Relaxed structures: I-43d Bi4Ge3O12(110) on I-43d Bi4Si3O12(110)

1 cell of Bi4Ge3O12(110) on 1 of Bi4Si3O12(110), with [1-1-1] along [1-1-1]; the film is strained by −2.2% and −2.2% in the plane and +1.5% along its normal. The learned potential PET-MAD placed the film on the substrate, for up to three pairs of terminations. DFT then relaxed up to 6 Å on each side of the interface, with the rest of the substrate held and the rest of the film rigid, and the same atoms of each slab alone.

The strained slab of I-43d Bi4Ge3O12(110) alone (20 Bi, 15 Ge and 60 O atoms), relaxed in r2SCAN+rVV10:
95
Lattice="8.8671 0 0 -2.9557 8.3599 0 0 0 33.6" pbc="T T F"
O -0.428 2.981 7.201
Bi 0.831 4.713 7.851
O -0.926 5.663 8.625
Ge -0.811 2.346 8.765
O 1.261 7.021 8.88
Bi 5.691 0.308 9.039
O 2.891 4.541 9.116
O 8.064 0.632 9.224
O 1.992 0.453 9.252
O 6.508 2.726 9.482
O 0.572 3.271 9.542
Ge -0.395 7.155 9.454
O 5.463 5.606 10.158
Bi 2.429 2.295 10.301
Ge 3.735 5.483 10.303
O 3.474 7.255 10.473
O 4.562 0.901 10.734
Bi 6.987 4.472 11.069
O -0.772 6.703 11.117
Bi 5.6 8.144 11.28
O 0.927 1.72 11.8
O 3.19 4.893 11.876
Ge 5.399 1.355 12.229
O 5.327 3.092 12.345
O 7.102 0.994 12.354
Bi 1.185 6.407 12.53
O 0.282 4.404 12.654
O 6.161 5.518 12.906
Ge 0.952 2.884 13.158
O 4.575 0.371 13.424
O 2.653 2.805 13.568
Bi 4.191 4.326 13.786
O -2.798 8.061 13.822
O -0.298 6.965 14.001
Ge -1.988 6.544 14.113
O 2.253 5.789 14.393
O 0.14 2.433 14.632
Bi 3.152 0.819 15.05
Bi 7.586 0.821 15.024
O 4.575 2.43 15.445
O 6.686 5.786 15.685
Ge 2.448 6.548 15.964
O 4.137 6.97 16.076
Bi -0.243 4.326 16.291
O 1.638 8.066 16.256
O 7.088 2.803 16.506
O 0.136 0.372 16.653
Ge 5.396 2.903 16.919
O 1.805 5.465 17.181
O 4.742 4.466 17.333
Bi 5.662 6.425 17.546
O 2.647 1.07 17.579
O 0.784 3.069 17.759
Ge 0.948 1.335 17.871
O -1.185 5.081 18.15
O 5.22 1.973 18.395
Bi 4.182 0.09 18.786
Bi 2.702 4.275 18.806
O 3.744 6.156 19.197
O 0.295 0.902 19.442
Ge -0.531 5.517 19.72
O -0.694 7.25 19.831
Bi 7.141 2.244 20.046
O 1.169 5.256 20.009
O 6.215 0.289 20.26
O 3.284 1.277 20.413
Ge 3.918 7.086 20.672
O -1.313 4.511 20.916
O 5.599 6.977 21.088
Bi 1.216 0.131 21.306
O 2.972 3.851 21.288
O 5.565 2.811 21.409
Ge 3.896 2.398 21.606
O 8.223 1.649 21.908
O 3.056 6.68 22.168
Bi 1.506 5.009 22.442
Bi 6.101 4.943 22.597
O -1.181 6.409 22.85
O 3.752 1.764 23.253
Ge -0.645 2.283 23.563
O 0.953 3.026 23.795
O 7.103 3.559 23.848
Bi 2.798 8.301 23.784
O 3.079 4.567 23.948
O 1.125 6.939 23.947
Ge -0.545 7.037 24.368
O 1.587 0.271 24.543
O 7.79 0.905 24.581
O 5.371 6.113 24.699
Bi 2.72 2.623 24.968
Ge 3.786 5.539 25.305
O 3.197 7.183 25.565
O -1.073 6.462 25.91
Bi 6.028 7.766 25.916
O 3.674 4.248 26.419

The interface (40 Bi, 15 Ge, 120 O and 15 Si atoms), relaxed in r2SCAN+rVV10:
190
Lattice="8.8671 0 0 -2.9557 8.3599 0 0 0 51.2" pbc="T T F"
O -1.236 4.658 6.746
Bi 5.412 4.82 7.461
O 4.098 3.221 7.705
O -0.188 2.297 7.889
Si -0.736 3.811 8.02
Bi 0.673 7.048 8.362
O 4.181 0.701 8.613
O 6.651 3.698 8.785
O 4.493 8.1 8.861
Si 3.809 2.229 8.96
O 0.283 4.697 8.967
Bi 0.358 1.004 9.408
O 2.231 2.367 9.397
O 2.39 6.398 9.389
O 4.858 5.55 9.542
Si 3.929 6.907 9.765
O -0.508 7.369 10.08
O 4.603 2.641 10.346
Bi 1.614 4.24 10.647
Bi 6.086 4.132 10.932
O 0.068 2.558 11.146
O 3.819 7.352 11.329
Si -0.735 6.8 11.599
O 0.095 5.418 11.838
O 6.554 6.495 11.805
Bi 4.887 0.674 11.865
O 6.561 2.07 12.137
O 4.516 4.595 12.389
Si -0.73 2.074 12.526
O -0.198 7.901 12.678
O -0.198 0.612 12.943
O 3.863 2.047 13.223
O 2.121 4.018 13.193
Bi 4.912 6.947 13.154
Si 3.695 3.657 13.422
O 2.758 8.207 13.738
O -0.571 3.067 13.812
Bi 1.957 0.736 14.327
Bi 0.479 4.916 14.327
O -2.049 7.246 14.841
O 4.236 4.027 14.915
Si 2.217 7.837 15.232
O 2.385 6.227 15.43
Bi 6.39 2.767 15.5
O 0.643 8.198 15.46
O -1.676 4.792 15.71
O 1.28 3.721 15.975
Si -2.217 6.27 16.137
O 6.037 0.357 16.298
O 5.076 6.287 16.563
O 1.604 1.249 16.813
O 8.032 2.234 16.844
Bi 3.434 4.857 16.774
Si 0.739 2.612 17.041
O 5.34 3.246 17.358
O -1.352 6.754 17.432
Bi 2.997 0 17.947
Bi 7.431 0 17.947
O 0.907 3.246 18.535
O 3.081 6.754 18.461
Si 5.172 2.612 18.852
O 3.599 2.234 19.05
O 6.037 1.249 19.08
Bi -0.999 4.857 19.119
O 0.643 6.287 19.33
O 1.65 0.305 19.655
Si 2.22 6.263 19.738
O 5.677 3.763 19.884
O 2.745 4.803 20.221
Bi 1.956 2.743 20.4
O -2.035 6.182 20.521
O 5.115 8.174 20.484
Si -2.182 7.793 20.728
O -0.16 4.008 20.942
O 2.372 7.299 21.006
Bi 6.48 0.803 21.643
Bi 4.913 4.814 21.597
O 3.841 2.933 22.018
O -1.652 8.165 22.231
Si -0.696 3.766 22.471
O 6.534 3.773 22.558
Bi 0.895 6.767 22.685
O -0.35 2.18 22.788
O 4.522 0.587 23.056
O 4.344 8.076 23.342
Si 3.848 2.044 23.399
O -0.07 4.842 23.477
O 2.649 6.002 23.513
Bi 0.56 0.705 24.003
O 2.38 1.833 24.045
O 5.183 5.847 24.293
Si 3.854 6.796 24.262
O 4.682 2.825 24.546
Bi 6.242 4.169 25.113
O 3.244 7.305 25.675
Bi 3.401 2.173 26.671
O 8.112 0.582 26.913
O 5.088 4.369 26.877
Ge 6.451 0.073 27.023
O 2.449 0.162 27.035
O 5.422 1.483 26.964
O -1.18 5.248 27.189
Bi 0.599 6.493 27.547
O 1.107 2.582 27.801
Ge 6.181 5.077 28.078
O 2.758 7.584 28.376
Bi 0.727 0.375 28.452
O 5.602 6.648 28.531
O 3.54 2.946 28.822
O 1.675 5.162 29.044
Ge 1.848 3.439 29.119
O -0.283 7.075 29.394
O 6.272 4.062 29.514
Bi 3.692 6.442 29.977
Bi 5.234 2.188 30.051
O 4.622 8.352 30.386
O 1.207 2.954 30.675
Ge 0.42 7.607 30.921
O 3.217 0.982 31.023
O 2.12 7.356 31.21
Bi -0.767 4.367 31.265
O 7.12 2.415 31.538
O 4.287 3.361 31.589
Ge 7.824 0.838 31.881
O -0.383 6.641 32.143
O 0.651 0.715 32.286
Bi 2.188 2.236 32.504
O 4.066 5.971 32.541
O 6.566 4.875 32.72
Ge 4.877 4.454 32.831
O 0.251 3.699 33.112
O 7.005 0.343 33.35
Bi 2.628 7.091 33.743
Bi -1.806 7.089 33.768
O 2.572 0.34 34.164
O 4.683 3.696 34.403
Ge 0.445 4.458 34.683
O 2.134 4.881 34.794
Bi 6.622 2.236 35.01
O -0.365 5.976 34.974
O 5.086 0.713 35.225
O 4.045 6.642 35.372
Ge 3.394 0.813 35.638
O -0.198 3.375 35.899
O 2.74 2.376 36.051
Bi 3.66 4.335 36.264
O -2.311 7.34 36.298
O 7.649 0.979 36.477
Ge 4.857 7.605 36.589
O 5.68 2.991 36.869
O 0.262 8.243 37.113
Bi 0.699 2.185 37.524
Bi -0.776 6.36 37.504
O 1.741 4.066 37.915
O 4.203 7.172 38.16
Ge 6.333 3.427 38.438
O 6.17 5.16 38.55
O -0.834 3.166 38.727
Bi 5.139 0.154 38.765
O 1.257 6.559 38.978
O -1.675 7.546 39.131
Ge 1.915 4.996 39.391
O 5.528 2.464 39.645
O 3.655 4.884 39.667
Bi 5.178 6.434 40.026
O 1.083 1.813 40.068
O 3.577 0.724 40.197
Ge 1.893 0.293 40.338
O 3.096 7.748 40.668
O 1.258 4.439 40.909
Bi 4.038 3.046 41.095
Bi -0.351 2.975 41.254
O 5.511 4.566 41.695
O -1.304 7.838 41.872
O 8.062 0.7 42.045
Ge 6.385 0.283 42.13
O 5.391 1.783 42.312
O -0.782 4.988 42.712
Bi 0.678 6.683 42.855
O 0.913 2.53 43.058
Ge 6.408 4.823 43.228
O 3.524 3.234 43.7
Ge 1.892 3.734 43.743
O 2.855 8.059 43.668
Bi -2.255 8.286 43.795
O 5.841 6.328 43.876
O 6.359 3.442 44.322
O 1.57 5.256 44.348
O -0.2 7.873 44.303
Bi 5.031 1.807 44.439

The strained slab of I-43d Bi4Ge3O12(110) alone (20 Bi, 15 Ge and 60 O atoms), relaxed in r2SCAN+rVV10:
95
Lattice="8.8671 0 0 -2.9557 8.3599 0 0 0 30.72" pbc="T T F"
Bi 3.789 2.736 6.56
O 8.223 0.538 6.722
O -0.585 8.022 6.681
O 4.874 4.526 6.752
O 1.597 2.945 7.234
O -1.053 4.882 7.19
Bi 0.535 6.271 7.229
Ge 6.678 0.385 7.345
O 5.657 1.753 7.323
Ge 6.202 4.964 7.823
O 2.891 7.392 7.96
Bi 1.013 0.131 8.17
O 5.84 6.614 8.342
O 3.632 2.925 8.701
Ge 1.917 3.463 8.872
O 1.761 5.182 9.058
O -0.203 7.063 9.135
O 6.194 4.047 9.355
Bi 3.732 6.354 9.762
Bi 5.282 2.128 9.916
O 7.53 0.033 10.055
O 1.162 2.788 10.298
Ge 0.474 7.559 10.674
O 3.256 0.926 10.825
O 2.182 7.336 10.941
Bi -0.763 4.341 10.974
O 7.142 2.41 11.356
O 4.231 3.348 11.355
Ge 7.838 0.811 11.597
O -0.376 6.613 11.869
O 0.658 0.686 12.012
Bi 2.196 2.207 12.23
O 4.074 5.943 12.267
O 6.574 4.847 12.446
Ge 4.884 4.426 12.557
O 0.258 3.67 12.838
O 7.012 0.315 13.076
Bi -1.799 7.061 13.494
Bi 2.635 7.063 13.469
O 2.579 0.312 13.89
O 4.69 3.668 14.129
Ge 0.453 4.43 14.409
O 2.142 4.852 14.52
Bi 6.629 2.208 14.736
O -0.358 5.948 14.7
O 5.093 0.684 14.951
O 4.052 6.614 15.098
Ge 3.401 0.785 15.364
O -0.19 3.347 15.625
O 2.747 2.348 15.777
Bi 3.667 4.306 15.99
O -2.304 7.312 16.024
O 7.656 0.95 16.203
Ge 4.864 7.577 16.315
O 5.687 2.963 16.595
O 0.269 8.214 16.839
Bi -0.769 6.332 17.23
Bi 0.707 2.156 17.25
O 1.749 4.038 17.641
O 4.211 7.144 17.886
Ge 6.341 3.398 18.164
O 6.177 5.132 18.276
Bi 5.146 0.126 18.491
O -0.826 3.138 18.453
O 1.265 6.53 18.704
O -1.667 7.518 18.857
Ge 1.922 4.968 19.117
O 5.535 2.436 19.37
O 3.663 4.856 19.393
O 1.09 1.785 19.794
Bi 5.186 6.406 19.752
O 3.584 0.696 19.923
Ge 1.9 0.264 20.064
O 3.103 7.719 20.394
O 1.265 4.411 20.635
Bi 4.045 3.018 20.821
Bi -0.344 2.946 20.98
O 5.518 4.537 21.421
O -1.297 7.81 21.598
O 8.069 0.671 21.771
Ge 6.392 0.255 21.856
O 5.398 1.755 22.038
O -0.775 4.96 22.438
Bi 0.685 6.655 22.58
O 0.92 2.501 22.784
Ge 6.415 4.795 22.953
O 3.531 3.206 23.426
O 2.862 8.03 23.394
Ge 1.899 3.706 23.468
Bi -2.248 8.258 23.521
O 5.848 6.3 23.602
O 6.366 3.413 24.048
O -0.193 7.845 24.029
O 1.577 5.228 24.074
Bi 5.039 1.779 24.165
